Relaxed crystal structures

Li2AlCrO4 (P2/c), relaxed in r2SCAN+U:
{"group": "P2/c", "cell": {"a": 5.029, "b": 5.726, "c": 4.923, "beta": 109.03}, "sites": [["Li", "2f", 0.5, 0.8705, 0.25], ["Li", "2f", 0.5, 0.3762, 0.25], ["Cr", "2e", 0, 0.124, 0.25], ["Al", "2e", 0, 0.6217, 0.25], ["O", "4g", 0.2245, 0.1353, 0.9835], ["O", "4g", 0.2165, 0.6182, 0.9948]]}

AlCrO3 (R3c), relaxed in r2SCAN+U:
{"group": "R3c", "cell": {"a": 4.89, "c": 13.237}, "sites": [["Cr", "6a", 0, 0, 0.349], ["Al", "6a", 0, 0, 0.1476], ["O", "18b", 0.2928, -0.0203, 0.2483]]}

Li2GaCrO4 (P2/c), relaxed in r2SCAN+U:
{"group": "P2/c", "cell": {"a": 5.076, "b": 5.829, "c": 5.028, "beta": 109.22}, "sites": [["Li", "2f", 0.5, 0.8748, 0.25], ["Li", "2f", 0.5, 0.3732, 0.25], ["Cr", "2e", 0, 0.1228, 0.25], ["Ga", "2e", 0, 0.6235, 0.25], ["O", "4g", 0.2264, 0.1269, 0.991], ["O", "4g", 0.2244, 0.6256, 0.9917]]}
